Relaxed structures from a DFT study of As on Si's site next to interstitial C in Si (Fd-3m)

They can include metastable forms, forms that only their symmetry keeps from distorting, and reference structures, such as a clean host or a free molecule. Many lattices were held, and may come from another functional. Learned potentials proposed many of the starting structures, and made any amorphous part.

A supercell with the defect (1 As, 1 C and 215 Si atoms, charge -1), relaxed in r2SCAN:
217
Lattice="16.3327 0 0 0 0 16.3327 0 -16.3327 0" pbc="T T T"
Si 0.657 -15.683 0.618
Si 6.136 -15.647 0.647
Si 3.431 -12.907 0.62
Si 14.241 -12.917 0.616
Si 0.667 -10.158 0.617
Si 3.395 -2.055 0.646
Si 11.575 -15.651 0.69
Si 8.843 -12.929 0.689
Si 6.124 -10.21 0.679
Si 11.571 -10.207 0.691
Si 3.402 -7.491 0.689
Si 8.847 -7.481 0.687
Si 14.29 -7.49 0.694
Si 0.679 -4.76 0.689
Si 6.12 -4.751 0.698
Si 11.564 -4.765 0.687
Si 8.834 -2.038 0.697
Si 14.293 -2.041 0.679
Si 15.593 -14.303 1.906
Si 2.058 -11.505 1.909
Si 4.776 -14.283 1.979
Si 10.209 -14.29 2.046
Si 12.942 -11.567 2.042
Si 15.649 -8.862 2.044
Si 10.207 -8.845 2.047
Si 2.041 -6.126 2.047
Si 7.483 -6.12 2.048
Si 12.928 -6.123 2.047
Si 4.749 -3.379 2.044
Si 10.205 -3.399 2.048
Si 2.036 -0.692 1.976
Si 7.463 -0.665 2.044
Si 7.472 -11.573 2.054
Si 4.758 -8.866 2.054
Si 15.658 -3.387 2.054
Si 12.952 -0.673 2.055
Si 0.804 -13.049 3.09
Si 3.22 -15.471 3.258
Si 8.839 -15.65 3.405
Si 14.324 -15.625 3.394
Si 6.097 -12.949 3.397
Si 11.578 -12.93 3.402
Si 14.368 -10.29 3.425
Si 3.377 -10.238 3.396
Si 8.843 -10.21 3.406
Si 0.68 -7.497 3.403
Si 6.121 -7.49 3.404
Si 11.58 -7.497 3.411
Si 3.4 -4.757 3.405
Si 14.293 -4.759 3.406
Si 8.821 -4.737 3.411
Si 0.701 -2.013 3.397
Si 11.574 -2.037 3.404
Si 6.028 -1.946 3.417
C 1.988 -14.249 3.764
Si 15.833 -11.754 4.689
Si 12.969 -8.885 4.741
Si 4.599 -0.516 4.724
Si 7.475 -14.288 4.764
Si 12.944 -14.29 4.762
Si 4.722 -11.615 4.772
Si 10.213 -11.57 4.762
Si 2.041 -8.861 4.764
Si 7.474 -8.858 4.772
Si 4.762 -6.123 4.763
Si 10.202 -6.118 4.76
Si 15.654 -6.129 4.762
Si 2.039 -3.391 4.763
Si 12.943 -3.388 4.772
Si 7.433 -3.35 4.75
Si 10.207 -0.679 4.762
Si 15.703 -0.634 4.773
As 1.625 -13.871 5.566
Si 11.574 -15.651 6.12
Si 6.095 -15.646 6.113
Si 14.356 -12.968 6.106
Si 8.845 -12.93 6.122
Si 0.716 -10.278 6.104
Si 6.096 -10.232 6.122
Si 11.593 -10.22 6.117
Si 3.401 -7.491 6.121
Si 8.848 -7.491 6.123
Si 14.303 -7.511 6.116
Si 0.68 -4.762 6.121
Si 6.123 -4.757 6.121
Si 11.575 -4.764 6.122
Si 3.397 -2.014 6.113
Si 8.839 -2.04 6.12
Si 14.317 -2.011 6.122
Si 0.605 -15.787 6.412
Si 3.546 -12.853 6.411
Si 10.21 -14.291 7.479
Si 7.485 -11.57 7.486
Si 12.973 -11.592 7.453
Si 10.223 -8.853 7.473
Si 15.677 -8.89 7.451
Si 4.762 -8.845 7.491
Si 2.042 -6.126 7.48
Si 7.49 -6.121 7.479
Si 12.937 -6.14 7.473
Si 4.761 -3.387 7.469
Si 10.203 -3.407 7.478
Si 15.654 -3.401 7.486
Si 7.47 -0.677 7.468
Si 12.927 -0.679 7.491
Si 4.858 -14.324 7.606
Si 15.576 -14.327 7.611
Si 2.074 -11.499 7.607
Si 2.075 -0.772 7.603
Si 8.838 -15.65 8.835
Si 11.585 -12.931 8.827
Si 8.851 -10.205 8.836
Si 14.302 -10.218 8.833
Si 0.681 -7.504 8.825
Si 6.128 -7.481 8.84
Si 11.571 -7.489 8.842
Si 3.4 -4.756 8.836
Si 8.848 -4.765 8.846
Si 14.287 -4.769 8.836
Si 6.124 -2.041 8.845
Si 11.561 -2.047 8.838
Si 3.417 -15.667 8.903
Si 14.221 -15.67 8.932
Si 0.68 -12.934 8.88
Si 6.176 -12.918 8.912
Si 3.417 -10.143 8.93
Si 0.668 -2.093 8.912
Si 2.042 -14.291 10.235
Si 7.522 -14.291 10.242
Si 4.779 -11.553 10.236
Si 10.221 -11.567 10.187
Si 15.649 -11.565 10.22
Si 12.937 -8.853 10.195
Si 2.038 -8.802 10.249
Si 7.492 -8.841 10.2
Si 4.766 -6.115 10.196
Si 10.21 -6.127 10.206
Si 15.651 -6.14 10.185
Si 2.042 -3.437 10.243
Si 7.486 -3.403 10.206
Si 12.924 -3.409 10.199
Si 4.78 -0.696 10.24
Si 10.197 -0.681 10.195
Si 15.637 -0.696 10.237
Si 12.885 -14.287 10.252
Si 0.675 -15.66 11.58
Si 6.142 -15.656 11.585
Si 11.533 -15.658 11.586
Si 3.41 -12.925 11.58
Si 8.878 -12.924 11.574
Si 14.28 -12.926 11.579
Si 0.676 -10.197 11.578
Si 6.143 -10.193 11.581
Si 11.569 -10.207 11.559
Si 3.407 -7.452 11.585
Si 8.848 -7.485 11.569
Si 14.289 -7.487 11.559
Si 0.672 -4.796 11.572
Si 6.125 -4.765 11.566
Si 11.568 -4.766 11.569
Si 3.406 -2.059 11.586
Si 14.275 -2.062 11.581
Si 8.847 -2.043 11.567
Si 4.772 -14.291 12.931
Si 10.196 -14.291 12.943
Si 15.645 -14.291 12.93
Si 2.042 -11.561 12.93
Si 7.512 -11.559 12.923
Si 12.918 -11.562 12.93
Si 4.774 -8.825 12.926
Si 10.211 -8.847 12.928
Si 15.647 -8.835 12.931
Si 2.043 -6.114 12.941
Si 7.486 -6.123 12.931
Si 12.93 -6.128 12.928
Si 4.77 -3.414 12.941
Si 10.207 -3.403 12.931
Si 15.642 -3.43 12.922
Si 2.042 -0.689 12.932
Si 7.498 -0.685 12.941
Si 12.909 -0.69 12.926
Si 3.403 -15.653 14.285
Si 8.852 -15.653 14.302
Si 14.271 -15.658 14.274
Si 0.677 -12.927 14.284
Si 6.148 -12.923 14.269
Si 11.547 -12.926 14.283
Si 3.408 -10.188 14.274
Si 8.854 -10.203 14.3
Si 14.279 -10.196 14.282
Si 0.675 -7.464 14.283
Si 6.127 -7.476 14.303
Si 11.568 -7.486 14.292
Si 3.403 -4.769 14.299
Si 8.845 -4.762 14.294
Si 14.285 -4.772 14.301
Si 0.673 -2.066 14.269
Si 6.129 -2.046 14.292
Si 11.559 -2.044 14.303
Si 2.04 -14.289 15.635
Si 7.497 -14.284 15.64
Si 12.898 -14.292 15.62
Si 4.785 -11.553 15.609
Si 15.641 -11.556 15.626
Si 2.043 -8.814 15.62
Si 2.036 -3.415 15.639
Si 4.767 -0.683 15.64
Si 15.637 -0.703 15.608
Si 10.207 -11.565 15.663
Si 7.489 -8.842 15.658
Si 12.927 -8.843 15.658
Si 4.765 -6.121 15.67
Si 10.207 -6.124 15.653
Si 15.649 -6.124 15.666
Si 7.486 -3.402 15.659
Si 12.926 -3.405 15.659
Si 10.205 -0.68 15.671
